Relaxed point defects in Hf4AlC2 (Cmcm)

Each is one defect in a periodic cell, named by the atoms that it adds and removes. Nearby atoms may have rearranged, and its site needn't be the most stable one. Unless it was free, the lattice is the bulk crystal's, which may come from another functional.

Se in place of one C atom (Al10C19Hf40Se), relaxed in r2SCAN:
70
Lattice="-8.4233 -5.6246 0 16.8465 0 0 0 0 11.7825" pbc="T T T"
Hf 0.004 -0.021 0.02
C -1.681 -1.528 0.707
C 1.688 -1.528 0.707
C 5.053 -1.52 0.698
C 11.8 -1.52 0.698
Se 8.427 -1.398 0.751
Hf -3.373 -2.922 1.236
Hf 0.004 -2.941 1.237
Hf 3.38 -2.922 1.236
Hf 6.606 -3.07 1.264
Hf 10.247 -3.069 1.264
Al -1.713 -4.372 2.943
Al 1.72 -4.372 2.943
Hf 1.687 -0.919 2.94
Hf 15.167 -0.919 2.94
Al -4.998 -4.425 2.995
Al 5.005 -4.426 2.995
Al 8.427 -4.389 2.951
Hf 5.084 -0.941 2.959
Hf 11.769 -0.941 2.959
Hf 8.427 -0.854 3.215
Hf 0.004 -2.952 4.638
Hf 6.739 -2.952 4.665
Hf 10.114 -2.952 4.665
Hf -3.366 -2.921 4.657
Hf 3.373 -2.921 4.657
C -1.68 -1.528 5.186
C 1.688 -1.528 5.186
C 5.056 -1.53 5.199
C 11.797 -1.53 5.199
C 8.427 -1.546 5.271
Hf -5.043 -5.624 5.894
Hf -1.691 -5.623 5.928
Hf 1.698 -5.623 5.928
Hf 5.05 -5.624 5.894
Hf 0.004 -0.011 5.884
C -3.366 -4.088 6.593
C 0.004 -4.081 6.602
C 3.374 -4.088 6.593
C 6.742 -4.112 6.603
C 10.111 -4.112 6.603
Hf -1.68 -2.678 7.13
Hf 1.687 -2.678 7.13
Hf 5.068 -2.692 7.14
Hf 11.786 -2.692 7.14
Hf 8.427 -2.716 7.169
Hf -6.717 -4.742 8.824
Hf -3.373 -4.687 8.818
Hf 0.004 -4.667 8.834
Hf 3.38 -4.687 8.818
Hf 6.724 -4.742 8.824
Al 0.004 -1.237 8.824
Al 3.392 -1.24 8.823
Al 6.75 -1.205 8.833
Al 10.103 -1.205 8.833
Al 13.461 -1.24 8.823
Hf 8.427 -2.823 10.427
Hf 5.067 -2.673 10.516
Hf 11.786 -2.673 10.516
Hf -1.681 -2.646 10.527
Hf 1.688 -2.646 10.527
C -3.403 -4.059 11.05
C 3.41 -4.059 11.05
C 0.003 -4.054 11.057
C 6.738 -4.118 11.069
C 10.116 -4.118 11.069
Hf -1.869 -5.508 11.669
Hf 1.876 -5.508 11.669
Hf 3.355 -0.003 11.771
Hf 13.498 -0.003 11.771
